Relaxed structures from a DFT study of self-trapped holes (a peroxide at charge +2) in amorphous In-Ga oxide (In:Ga = 2:1)

They can include metastable forms and reference structures, such as a clean host or a free molecule. Learned potentials proposed many of the starting structures, and made any amorphous part.

A periodic cell (Ga24In48O108), relaxed in r2SCAN:
180
Lattice="13.2038 0 0 0 13.2038 0 0 0 13.2038" pbc="T T T"
O 12.107 0.171 0.05
O 13.149 5.832 0.028
In 4.024 5.43 0.068
O 8.291 7.351 0.114
In 2.42 1.462 0.204
In 7.661 5.346 0.303
In 5.471 2.47 0.419
O 8.845 0.567 0.483
O 10.052 5.474 0.574
O 2.998 10.271 0.746
Ga 4.812 10.762 0.672
O 5.767 4.453 0.799
Ga 12.274 1.889 0.948
In 10.214 7.525 0.856
In 12.463 10.203 0.964
O 8.348 3.476 1.104
Ga 2.079 11.848 1.09
In 10.44 12.562 1.159
O 3.491 2.902 1.291
O 12.037 8.25 1.301
Ga 2.961 8.507 1.361
O 6.129 0.861 1.567
O 2.863 0.109 1.838
In 0.053 6.672 1.889
O 7.567 9.438 1.973
O 3.774 5.475 2.161
O 0.783 11.179 2.221
In 10.031 4.118 2.272
O 7.019 6.223 2.259
O 5.178 11.189 2.43
O 11.836 0.587 2.457
O 11.84 3.04 2.477
O 1.47 8.175 2.468
O 11.281 10.992 2.515
In 7.959 0.958 2.657
Ga 2.693 3.874 2.668
O 8.894 12.315 2.666
Ga 5.56 5.197 2.789
O 11.669 5.705 2.846
O 1.344 5.309 2.898
Ga 7.647 7.8 2.854
O 9.538 7.966 2.92
O 4.039 8.423 2.871
In 9.289 10.306 2.89
In 4.634 13.132 2.925
O 1.327 2.665 3.239
O 9.404 2.19 3.425
O 6.48 3.785 3.621
In 12.714 12.292 3.635
In 2.919 6.787 3.832
Ga 11.091 1.634 3.863
In 13.034 4.132 3.899
In 1.452 9.802 3.872
In 5.08 9.826 4.114
O 6.363 0.567 4.175
O 9.374 4.95 4.16
O 3.678 3.456 4.26
O 4.859 6.023 4.351
In 10.623 6.707 4.411
O 6.878 8.195 4.509
O 3.135 10.909 4.57
O 3.748 0.798 4.675
Ga 2.133 1.8 4.661
In 5.44 2.377 4.822
Ga 7.809 4.348 4.817
O 12.243 8.046 4.81
O 1.02 0.236 4.941
O 9.867 10.354 4.922
O 13.06 10.682 4.901
O 11.326 0.005 5.016
O 6.644 10.931 5.115
O 12.054 2.554 5.211
O 1.912 8.379 5.299
Ga 11.59 9.624 5.412
O 12.115 5.363 5.469
O 2.016 5.785 5.468
Ga 6.842 12.679 5.629
Ga 5.746 6.92 5.651
In 8.021 9.42 5.847
O 8.474 0.297 5.915
O 7.447 2.919 5.934
O 4.772 8.524 5.881
In 0.377 6.891 6.047
O 9.57 7.79 5.955
O 1.68 2.983 6.092
O 7.22 5.7 6.07
In 2.493 12.209 6.114
In 3.307 4.359 6.181
In 10.024 12.15 6.311
In 12.743 0.683 6.5
Ga 3.137 8.882 6.609
In 11.273 3.855 6.728
O 4.862 2.852 6.83
O 4.739 5.777 7.02
Ga 8.381 1.79 7.13
O 11.326 10.188 7.152
O 5.958 13.109 7.239
O 8.552 10.99 7.277
O 3.166 10.545 7.423
O 3.021 0.537 7.466
O 10.151 2.265 7.511
In 8.716 6.651 7.457
O 0.773 12.258 7.471
Ga 4.681 1.186 7.712
In 6.213 4.395 7.73
O 7.583 8.46 7.733
Ga 1.054 3.388 7.836
O 13.016 7.387 7.936
O 2.568 7.763 7.931
O 11.295 12.879 7.886
O 12.801 4.474 8.026
O 10.078 5.087 7.992
O 0.24 1.767 8.111
In 9.734 9.563 8.442
O 7.515 3.006 8.547
O 2.614 4.221 8.463
In 12.574 11.171 8.598
O 8.366 0.52 8.67
In 3.744 6.255 8.834
In 7.231 11.9 8.78
O 7.459 5.747 8.913
In 1.546 0.372 9.04
O 5.704 10.419 9.034
In 11.795 6.047 9.08
O 10.038 7.602 9.086
Ga 3.881 10.641 9.112
Ga 1.146 7.953 9.168
In 10.429 1.084 9.299
Ga 6.745 8.854 9.359
O 4.905 1.662 9.508
O 0.636 9.693 9.625
In 8.882 4.343 9.732
O 5.069 4.758 9.706
O 5.284 7.618 9.665
O 8.263 10.283 9.842
O 11.114 10.271 9.941
O 3.118 12.246 9.876
In 7.127 1.654 10.083
In 3.595 3.276 10.312
O 0.157 12.336 10.342
O 1.865 1.999 10.403
O 2.445 7.009 10.358
O 13.015 7.139 10.509
O 12.113 1.594 10.592
O 9.226 2.46 10.588
Ga 6.379 6.089 10.565
O 6.542 12.863 10.608
O 3.296 9.802 10.656
O 10.345 5.612 10.776
O 7.593 7.841 10.794
O 13.026 4.363 10.943
Ga 9.383 7.298 10.85
O 10.303 12.864 10.901
In 4.487 0.028 11.076
In 12.258 8.969 11.146
Ga 0.293 2.617 11.193
In 1.643 11.005 11.211
O 7.632 4.922 11.434
In 9.619 10.945 11.366
In 4.103 8.111 11.513
Ga 12.056 13.16 11.454
In 1.226 5.868 11.63
O 2.817 4.497 11.874
O 10.409 8.341 11.969
O 4.078 1.803 12.105
O 5.375 6.518 12.109
O 6.946 1.828 12.187
In 11.52 4.801 12.415
O 0.385 9.877 12.46
O 1.949 12.602 12.626
In 9.041 2.382 12.677
O 7.965 11.003 12.667
In 7.085 12.888 12.838
O 5.066 12.27 12.881
In 7.316 9.072 13
O 5.293 9.248 12.979
O 0.581 2.347 13.084
O 11.034 2.883 13.116
O 10.805 10.911 13.072
O 2.884 7.331 13.168

A periodic cell (Ga24In48O108, charge +2), relaxed in r2SCAN:
180
Lattice="13.2038 0 0 0 13.2038 0 0 0 13.2038" pbc="T T T"
In 3.998 5.436 0.045
O 13.116 5.874 0
O 8.323 7.368 0.102
O 12.07 13.197 0.069
In 2.461 1.449 0.182
O 10.998 2.893 0.293
In 7.606 5.391 0.28
In 5.493 2.503 0.386
O 8.808 0.584 0.454
O 10.001 5.438 0.615
Ga 4.815 10.779 0.649
O 3.006 10.279 0.725
Ga 12.322 1.692 0.81
O 5.741 4.481 0.785
In 10.248 7.504 0.878
In 12.443 10.218 0.974
In 10.296 12.474 1.045
O 8.209 3.428 1.06
Ga 2.091 11.851 1.066
O 3.494 2.908 1.267
O 12.044 8.271 1.421
Ga 3.036 8.523 1.359
O 6.113 0.871 1.523
O 2.854 0.117 1.835
In 0.19 6.72 1.819
O 7.603 9.451 1.993
O 3.774 5.486 2.146
In 9.839 4.021 2.244
O 7.001 6.252 2.244
O 0.785 11.211 2.198
O 5.185 11.197 2.41
O 12.021 1.006 2.533
O 1.527 8.221 2.457
O 11.294 11.168 2.481
In 7.934 0.967 2.606
Ga 2.698 3.892 2.623
O 8.883 12.34 2.656
O 11.878 4.399 2.777
Ga 5.545 5.231 2.779
O 11.687 5.872 2.774
O 1.377 5.352 2.895
Ga 7.663 7.807 2.868
O 9.556 7.956 2.944
O 4.095 8.406 2.869
In 9.308 10.328 2.905
In 4.65 13.14 2.89
O 1.316 2.69 3.213
O 9.477 2.18 3.333
O 6.467 3.821 3.617
In 12.775 12.401 3.556
In 2.893 6.794 3.824
In 1.444 9.824 3.863
O 6.391 0.599 4.14
Ga 11.019 1.569 4.05
O 9.319 4.995 4.108
In 5.09 9.836 4.101
O 3.627 3.44 4.268
In 0.231 4.161 4.372
O 4.806 6.007 4.371
In 10.573 6.728 4.484
O 6.871 8.189 4.512
O 3.778 0.793 4.647
Ga 2.175 1.783 4.593
O 3.134 10.897 4.567
In 5.442 2.396 4.804
Ga 7.774 4.398 4.836
O 12.212 8.078 4.8
O 13.051 10.741 4.839
O 1.032 0.256 4.921
O 9.867 10.371 4.915
O 11.341 13.177 4.995
O 6.656 10.95 5.09
O 12.027 2.57 5.242
O 1.927 8.346 5.265
O 1.833 5.682 5.419
Ga 11.603 9.682 5.381
O 12.068 5.421 5.505
Ga 5.718 6.932 5.645
Ga 6.87 12.702 5.593
O 8.513 0.311 5.89
O 7.465 2.92 5.906
O 4.772 8.54 5.884
In 7.994 9.428 5.853
O 1.534 3.038 5.994
O 9.543 7.811 6.003
O 7.185 5.716 6.088
In 0.345 6.987 6.076
In 2.501 12.197 6.102
In 3.281 4.375 6.184
In 10.029 12.138 6.341
In 12.77 0.669 6.512
Ga 3.133 8.878 6.603
O 4.846 2.871 6.803
In 11.221 3.881 6.754
O 4.696 5.788 7.014
Ga 8.376 1.796 7.128
O 11.32 10.217 7.133
O 5.982 13.143 7.2
O 8.546 10.987 7.276
O 3.012 0.567 7.409
O 3.139 10.531 7.425
O 10.146 2.263 7.52
In 8.671 6.665 7.489
O 0.775 12.254 7.452
Ga 4.682 1.193 7.674
In 6.178 4.401 7.742
O 7.563 8.473 7.743
Ga 1.016 3.402 7.834
O 2.507 7.722 7.877
O 11.311 12.893 7.888
O 12.765 4.483 8.046
O 10.036 5.099 8.005
O 12.953 7.439 7.952
O 0.244 1.769 8.125
O 2.6 4.2 8.401
In 9.731 9.538 8.428
O 7.509 3.011 8.537
In 12.58 11.154 8.59
O 8.372 0.518 8.666
In 3.737 6.28 8.835
In 7.22 11.899 8.758
O 7.423 5.741 8.92
In 1.573 0.362 9.011
O 5.695 10.425 9.018
In 11.748 6.07 9.09
O 10.014 7.588 9.121
Ga 3.877 10.633 9.105
Ga 1.129 7.95 9.164
In 10.422 1.074 9.312
Ga 6.74 8.867 9.373
O 4.892 1.664 9.471
O 0.637 9.692 9.63
In 8.864 4.346 9.739
O 5.04 4.764 9.696
O 5.27 7.633 9.665
O 8.249 10.274 9.827
O 3.108 12.244 9.846
O 11.105 10.255 9.932
In 7.104 1.65 10.053
In 3.595 3.276 10.297
O 2.438 7.018 10.349
O 0.164 12.334 10.317
O 1.873 1.993 10.373
O 13.016 7.122 10.494
O 9.255 2.468 10.603
Ga 6.369 6.107 10.561
O 6.52 12.861 10.576
O 12.06 1.585 10.699
O 3.299 9.808 10.658
O 10.336 5.574 10.811
O 7.585 7.835 10.8
Ga 9.369 7.269 10.898
O 10.297 12.833 10.921
In 4.468 0.038 11.039
O 12.979 4.321 10.998
Ga 0.309 2.591 11.15
In 12.255 8.954 11.138
In 1.643 10.996 11.208
In 9.586 10.912 11.341
O 7.615 4.922 11.432
Ga 12.062 13.09 11.43
In 4.103 8.119 11.519
In 1.199 5.852 11.596
O 2.784 4.49 11.856
O 10.469 8.254 11.994
O 4.091 1.822 12.072
O 6.938 1.832 12.144
O 5.372 6.52 12.109
In 11.501 4.763 12.483
O 0.338 9.917 12.455
O 1.938 12.611 12.606
In 9.02 2.394 12.66
O 7.941 11.032 12.665
In 7.039 12.902 12.787
O 5.026 12.287 12.853
O 0.581 2.265 13.041
In 7.327 9.09 13.036
O 5.299 9.244 12.996
O 10.686 10.76 13.108
O 2.878 7.34 13.173

A periodic cell (Ga24In48O108, charge +2), relaxed in HSE06:
180
Lattice="13.2038 0 0 0 13.2038 0 0 0 13.2038" pbc="T T T"
In 4.017 5.464 0.035
O 8.312 7.407 0.134
O 12.012 13.198 0.051
In 2.461 1.432 0.201
O 11.005 2.902 0.272
In 7.592 5.425 0.268
O 8.798 0.597 0.438
In 5.475 2.508 0.379
O 10.04 5.463 0.615
O 3.012 10.28 0.741
Ga 4.809 10.803 0.66
Ga 12.301 1.677 0.799
O 5.739 4.481 0.76
In 10.247 7.513 0.872
O 8.233 3.49 1.026
In 12.429 10.204 0.964
In 10.249 12.437 0.994
Ga 2.074 11.835 1.071
O 3.498 2.871 1.296
O 12.045 8.263 1.413
Ga 3.032 8.531 1.378
O 6.123 0.906 1.537
O 2.858 0.093 1.823
In 0.187 6.71 1.817
O 7.622 9.468 2.033
O 3.778 5.478 2.131
In 9.837 4.038 2.235
O 6.978 6.277 2.228
O 0.767 11.195 2.196
O 5.159 11.218 2.428
O 11.275 11.172 2.448
O 12.063 1.009 2.537
O 1.518 8.213 2.463
In 7.938 0.944 2.619
Ga 2.716 3.889 2.638
O 8.867 12.322 2.613
O 11.863 4.42 2.798
Ga 5.54 5.246 2.781
O 11.709 5.865 2.801
O 1.382 5.354 2.898
Ga 7.672 7.807 2.881
O 9.56 7.953 2.944
O 4.065 8.431 2.9
In 9.32 10.333 2.93
In 4.655 13.173 2.871
O 1.33 2.703 3.241
O 9.499 2.163 3.283
In 12.754 12.384 3.545
O 6.458 3.844 3.628
In 2.885 6.786 3.827
In 1.436 9.808 3.872
Ga 11.038 1.57 4.032
O 6.394 0.611 4.147
O 9.303 5.002 4.09
In 5.07 9.854 4.118
O 3.645 3.49 4.283
In 0.234 4.16 4.373
O 4.801 6.046 4.352
In 10.566 6.72 4.484
O 6.879 8.194 4.522
O 3.788 0.842 4.602
Ga 2.16 1.77 4.609
O 3.102 10.879 4.605
In 5.433 2.414 4.796
Ga 7.767 4.407 4.842
O 12.191 8.065 4.835
O 13.03 10.722 4.812
O 1.031 0.237 4.937
O 9.867 10.375 4.928
O 11.338 13.175 4.987
O 6.643 10.951 5.106
O 12.015 2.566 5.247
O 1.917 8.339 5.277
O 1.83 5.682 5.421
Ga 11.595 9.675 5.399
O 12.071 5.402 5.511
Ga 5.714 6.937 5.638
Ga 6.857 12.707 5.598
O 8.503 0.305 5.904
O 7.475 2.924 5.9
O 4.774 8.546 5.889
In 7.984 9.429 5.862
O 1.538 3.038 5.995
O 9.522 7.796 5.989
O 7.173 5.72 6.091
In 0.339 6.974 6.064
In 2.471 12.162 6.133
In 3.27 4.375 6.197
In 10.019 12.144 6.345
In 12.766 0.644 6.509
Ga 3.134 8.874 6.605
O 4.853 2.863 6.8
In 11.225 3.868 6.763
O 4.689 5.779 7.012
Ga 8.369 1.802 7.13
O 11.32 10.208 7.148
O 5.982 13.143 7.207
O 8.551 10.986 7.28
O 3.022 0.53 7.406
O 3.143 10.519 7.444
O 10.132 2.27 7.538
In 8.67 6.662 7.484
O 0.764 12.235 7.467
Ga 4.679 1.192 7.675
Ga 1.014 3.386 7.834
In 6.167 4.402 7.75
O 7.587 8.482 7.75
O 12.991 7.392 7.95
O 2.535 7.731 7.899
O 11.302 12.89 7.876
O 10.035 5.1 7.993
O 0.268 1.739 8.096
O 12.749 4.441 8.07
O 2.593 4.189 8.396
In 9.728 9.536 8.429
O 7.494 3.012 8.54
In 12.571 11.145 8.603
O 8.36 0.524 8.672
In 3.76 6.298 8.842
In 7.22 11.904 8.758
O 7.427 5.728 8.905
In 1.58 0.351 9.009
O 5.705 10.432 9.033
In 11.753 6.063 9.073
O 10.033 7.586 9.097
Ga 3.885 10.634 9.119
Ga 1.141 7.938 9.168
In 10.407 1.072 9.307
Ga 6.757 8.873 9.376
O 4.88 1.672 9.473
O 0.627 9.675 9.632
In 8.866 4.345 9.731
O 5.034 4.774 9.691
O 5.282 7.647 9.674
O 8.256 10.285 9.822
O 11.105 10.233 9.934
O 3.118 12.247 9.861
In 7.098 1.657 10.051
O 1.867 2.001 10.346
In 3.584 3.286 10.288
O 0.166 12.323 10.314
O 2.446 7.007 10.354
O 13.022 7.105 10.485
O 9.241 2.473 10.607
Ga 6.393 6.132 10.555
O 6.511 12.877 10.57
O 12.064 1.571 10.671
O 3.292 9.809 10.665
O 10.354 5.559 10.786
O 7.616 7.816 10.766
Ga 9.392 7.256 10.867
O 10.306 12.816 10.889
In 4.47 0.049 11.043
O 12.996 4.301 11.031
In 12.258 8.93 11.132
Ga 0.308 2.569 11.153
In 1.633 10.986 11.21
In 9.591 10.913 11.321
O 7.641 4.962 11.426
Ga 12.058 13.087 11.415
In 4.124 8.14 11.531
In 1.207 5.832 11.581
O 2.812 4.503 11.859
O 10.489 8.208 11.983
O 4.07 1.813 12.08
O 6.926 1.841 12.138
O 5.384 6.539 12.099
O 0.313 9.92 12.444
In 11.515 4.781 12.483
O 1.922 12.587 12.614
In 9.012 2.411 12.661
O 7.963 11.058 12.663
In 7.043 12.92 12.767
O 5.045 12.303 12.857
O 0.579 2.207 13.034
O 5.329 9.288 12.993
In 7.344 9.141 13.106
O 10.678 10.732 13.085
O 13.146 5.876 13.199
O 2.925 7.367 13.182

A periodic cell (Ga24In48O108), relaxed in HSE06:
180
Lattice="13.2038 0 0 0 13.2038 0 0 0 13.2038" pbc="T T T"
O 12.059 0.184 0.034
O 13.161 5.855 0.007
In 4.041 5.458 0.059
O 8.291 7.379 0.122
In 2.423 1.442 0.224
In 7.648 5.372 0.29
In 5.457 2.473 0.413
O 8.837 0.573 0.469
O 10.087 5.496 0.57
Ga 4.806 10.786 0.681
O 5.764 4.45 0.775
O 3.002 10.274 0.761
Ga 12.258 1.89 0.929
In 10.217 7.53 0.85
In 12.44 10.191 0.956
O 8.37 3.528 1.07
Ga 2.059 11.831 1.099
In 10.426 12.564 1.151
O 3.493 2.864 1.323
O 12.033 8.247 1.32
Ga 2.964 8.515 1.379
O 6.13 0.891 1.582
O 2.861 0.085 1.831
In 0.055 6.662 1.877
O 7.591 9.447 2.001
O 3.778 5.47 2.146
O 6.992 6.252 2.233
O 0.764 11.156 2.222
In 10.034 4.127 2.255
O 5.152 11.208 2.448
O 11.844 0.577 2.455
O 11.83 3.033 2.463
O 1.471 8.161 2.476
O 11.269 10.994 2.502
O 8.889 12.303 2.641
In 7.951 0.931 2.671
Ga 2.703 3.869 2.682
Ga 5.556 5.209 2.788
O 1.344 5.302 2.889
O 11.689 5.697 2.857
Ga 7.656 7.799 2.868
O 9.543 7.955 2.915
O 4.016 8.447 2.902
In 9.301 10.309 2.905
In 4.635 13.163 2.91
O 1.332 2.679 3.276
O 9.406 2.167 3.385
O 6.477 3.808 3.629
In 12.693 12.273 3.631
Ga 11.091 1.63 3.849
In 2.916 6.777 3.825
In 13.024 4.131 3.882
In 1.442 9.784 3.882
O 9.36 4.956 4.126
In 5.058 9.846 4.135
O 6.362 0.576 4.186
O 3.706 3.514 4.266
O 4.86 6.066 4.328
In 10.622 6.695 4.407
O 6.888 8.2 4.517
O 3.758 0.848 4.631
O 3.104 10.893 4.607
Ga 2.117 1.784 4.682
In 5.433 2.396 4.814
Ga 7.808 4.358 4.819
O 12.222 8.03 4.842
O 9.862 10.352 4.931
O 13.04 10.663 4.882
O 1.02 0.217 4.965
O 11.327 13.197 5.018
O 6.632 10.932 5.131
O 12.039 2.547 5.204
O 1.902 8.376 5.314
Ga 11.579 9.613 5.431
O 12.121 5.34 5.468
O 2.02 5.79 5.46
Ga 5.745 6.925 5.643
Ga 6.833 12.684 5.637
O 8.468 0.291 5.931
O 7.461 2.924 5.929
O 9.554 7.774 5.94
O 4.775 8.529 5.886
In 8.015 9.421 5.854
In 0.375 6.876 6.031
O 1.712 2.972 6.113
O 7.214 5.705 6.07
In 2.461 12.17 6.148
In 3.304 4.364 6.184
In 10.017 12.154 6.317
In 12.736 0.661 6.501
Ga 3.137 8.872 6.615
In 11.284 3.842 6.734
O 4.871 2.845 6.825
O 4.735 5.766 7.017
Ga 8.378 1.798 7.133
O 11.322 10.18 7.167
O 5.963 13.112 7.248
O 8.556 10.99 7.28
O 3.168 10.527 7.447
O 3.035 0.496 7.464
O 10.144 2.272 7.526
In 8.718 6.652 7.452
O 0.761 12.239 7.49
Ga 4.68 1.186 7.711
In 6.207 4.398 7.735
O 7.605 8.47 7.74
Ga 1.06 3.375 7.844
O 13.046 7.348 7.926
O 2.588 7.76 7.946
O 11.288 12.875 7.88
O 12.791 4.44 8.044
O 10.081 5.089 7.979
O 0.263 1.742 8.086
In 9.73 9.565 8.45
O 7.504 3.009 8.549
O 2.611 4.222 8.469
In 12.563 11.165 8.613
O 8.359 0.527 8.676
In 3.76 6.262 8.841
In 7.236 11.905 8.783
O 7.466 5.738 8.896
In 1.555 0.362 9.036
In 11.794 6.046 9.055
O 10.05 7.606 9.069
O 5.713 10.426 9.053
Ga 3.889 10.641 9.13
Ga 1.154 7.94 9.165
In 10.417 1.083 9.298
Ga 6.758 8.86 9.362
O 4.894 1.673 9.509
O 0.628 9.677 9.625
In 8.882 4.347 9.724
O 5.068 4.768 9.702
O 5.292 7.63 9.67
O 8.276 10.3 9.84
O 11.115 10.255 9.949
O 3.128 12.248 9.895
In 7.124 1.663 10.082
In 3.587 3.287 10.305
O 0.162 12.33 10.34
O 1.862 2.007 10.374
O 2.452 7.003 10.364
O 13.019 7.12 10.488
O 12.115 1.585 10.574
O 9.212 2.467 10.592
Ga 6.395 6.113 10.557
O 6.536 12.881 10.6
O 3.289 9.804 10.667
O 10.358 5.603 10.752
Ga 9.399 7.292 10.831
O 7.616 7.831 10.765
O 10.314 12.85 10.874
O 13.044 4.344 10.969
In 4.493 0.042 11.076
In 12.266 8.944 11.129
Ga 0.296 2.598 11.193
In 1.633 10.999 11.216
O 7.651 4.96 11.426
In 9.625 10.949 11.364
Ga 12.055 13.16 11.441
In 4.116 8.126 11.522
In 1.233 5.847 11.61
O 2.842 4.509 11.877
O 10.438 8.305 11.962
O 4.06 1.793 12.114
O 5.383 6.536 12.099
O 6.936 1.833 12.183
In 11.528 4.817 12.405
O 0.35 9.887 12.448
O 7.963 11.013 12.648
O 1.923 12.579 12.64
In 9.037 2.392 12.679
In 7.091 12.899 12.815
O 5.083 12.284 12.882
O 5.31 9.281 12.985
O 0.585 2.304 13.078
O 11.035 2.9 13.097
In 7.323 9.105 13.058
O 10.778 10.905 13.084
O 2.925 7.355 13.179

A periodic cell (Ga24In48O108), relaxed in r2SCAN:
180
Lattice="13.2038 0 0 0 13.2038 0 0 0 13.2038" pbc="T T T"
O 11.038 2.916 0.015
O 13.141 5.773 0.033
O 12.134 0.246 0.07
In 4 5.407 0.07
In 2.429 1.448 0.195
In 7.658 5.354 0.341
O 8.869 0.581 0.447
In 5.487 2.483 0.402
O 9.934 5.41 0.411
O 8.231 7.401 0.449
O 3.021 10.245 0.747
Ga 4.846 10.726 0.677
O 5.76 4.469 0.824
In 12.479 10.211 0.944
Ga 12.323 1.95 1.011
In 10.263 7.399 1.002
Ga 2.117 11.831 1.093
In 10.472 12.593 1.125
O 8.324 3.436 1.166
O 12.099 8.245 1.173
O 3.509 2.91 1.255
Ga 2.936 8.487 1.369
O 6.15 0.869 1.543
O 2.89 0.104 1.834
In 0.012 6.623 1.899
O 7.466 9.544 1.986
O 3.734 5.458 2.174
O 0.8 11.171 2.216
In 10.062 4.139 2.263
O 7.04 6.164 2.389
O 5.143 11.182 2.439
O 11.869 0.65 2.474
O 1.461 8.116 2.495
O 11.261 11.015 2.46
In 7.984 1.033 2.613
O 11.912 3.148 2.579
Ga 2.699 3.841 2.641
O 11.325 5.997 2.579
O 8.926 12.384 2.649
Ga 7.603 7.849 2.743
Ga 5.535 5.181 2.811
O 1.27 5.233 2.9
O 4.032 8.398 2.865
In 9.23 10.365 2.889
In 4.677 13.14 2.901
O 9.481 8.106 2.963
O 1.392 2.547 3.173
O 9.434 2.221 3.433
O 6.464 3.768 3.639
In 12.708 12.293 3.613
In 2.888 6.78 3.83
Ga 11.098 1.647 3.888
In 1.437 9.784 3.873
In 0.041 3.953 4.109
In 5.091 9.808 4.1
O 6.396 0.585 4.152
O 9.411 4.912 4.236
O 3.661 3.41 4.259
O 4.805 5.983 4.378
In 10.546 6.75 4.394
O 6.844 8.212 4.47
Ga 2.189 1.737 4.635
O 3.118 10.855 4.603
O 3.791 0.751 4.685
In 5.451 2.362 4.842
Ga 7.797 4.362 4.814
O 12.195 8.045 4.814
O 1.036 0.212 4.944
O 9.851 10.392 4.918
O 13.035 10.674 4.872
O 11.331 13.195 5.006
O 6.644 10.947 5.104
O 12.048 2.503 5.283
O 12.112 5.344 5.318
O 1.882 8.356 5.307
O 1.964 5.752 5.438
Ga 11.559 9.638 5.403
Ga 5.735 6.931 5.616
Ga 6.852 12.694 5.614
In 7.998 9.425 5.829
O 8.476 0.318 5.925
O 4.755 8.52 5.875
O 7.429 2.945 5.962
O 1.566 3.037 5.955
In 0.335 6.882 6.023
O 9.543 7.822 5.968
O 7.2 5.721 6.063
In 2.491 12.185 6.126
In 3.3 4.363 6.165
In 10.02 12.161 6.313
In 12.748 0.663 6.506
Ga 3.12 8.887 6.598
In 11.193 3.9 6.659
O 4.835 2.853 6.829
O 4.723 5.78 7.023
Ga 8.369 1.803 7.145
O 11.316 10.206 7.148
O 5.957 13.121 7.225
O 8.538 11.002 7.274
O 3 0.558 7.445
O 3.164 10.541 7.432
O 10.129 2.303 7.524
In 8.679 6.67 7.457
O 0.768 12.25 7.485
Ga 4.669 1.181 7.712
In 6.199 4.402 7.724
Ga 1.014 3.404 7.769
O 7.579 8.485 7.756
O 12.767 4.506 7.922
O 13.014 7.385 7.923
O 2.568 7.777 7.939
O 11.292 12.895 7.889
O 10.05 5.117 7.954
O 0.264 1.774 8.099
O 2.59 4.194 8.397
In 9.719 9.569 8.425
O 7.498 3.025 8.568
In 12.562 11.169 8.616
O 8.36 0.538 8.68
In 3.745 6.273 8.834
In 7.224 11.912 8.772
O 7.441 5.763 8.93
In 1.545 0.373 9.048
O 5.704 10.426 9.05
In 11.792 6.05 9.055
O 10.03 7.613 9.071
Ga 3.88 10.631 9.119
Ga 1.134 7.963 9.169
In 10.443 1.117 9.301
Ga 6.76 8.871 9.399
O 4.9 1.652 9.506
O 0.626 9.697 9.627
In 8.867 4.357 9.728
O 5.045 4.757 9.701
O 5.312 7.62 9.695
O 8.253 10.289 9.846
O 11.106 10.238 9.94
O 3.123 12.246 9.87
In 7.125 1.66 10.093
In 3.583 3.264 10.297
O 1.873 1.98 10.427
O 2.437 7.007 10.355
O 0.149 12.341 10.355
O 12.998 7.146 10.507
O 12.118 1.602 10.615
O 9.244 2.491 10.604
Ga 6.362 6.078 10.584
O 6.549 12.865 10.617
O 10.359 5.607 10.72
O 3.295 9.795 10.659
Ga 9.418 7.304 10.83
O 13.027 4.359 10.906
O 7.624 7.861 10.886
O 10.305 12.891 10.874
In 4.49 0.005 11.091
Ga 0.307 2.618 11.207
In 12.232 8.96 11.208
In 1.636 10.998 11.203
In 9.637 10.973 11.339
O 7.631 4.947 11.457
In 4.105 8.112 11.532
Ga 12.047 13.158 11.484
In 1.213 5.872 11.629
O 2.804 4.491 11.855
O 10.371 8.312 12.028
O 4.093 1.79 12.101
O 5.352 6.499 12.119
O 6.96 1.849 12.185
In 11.51 4.787 12.373
O 0.434 9.841 12.461
O 1.976 12.587 12.628
In 9.052 2.421 12.693
O 8.045 11.023 12.697
In 7.105 12.892 12.835
O 5.344 9.249 12.939
O 10.966 11.029 12.935
O 5.096 12.245 12.89
In 7.381 9.085 12.967
O 0.608 2.387 13.102
O 2.874 7.315 13.171
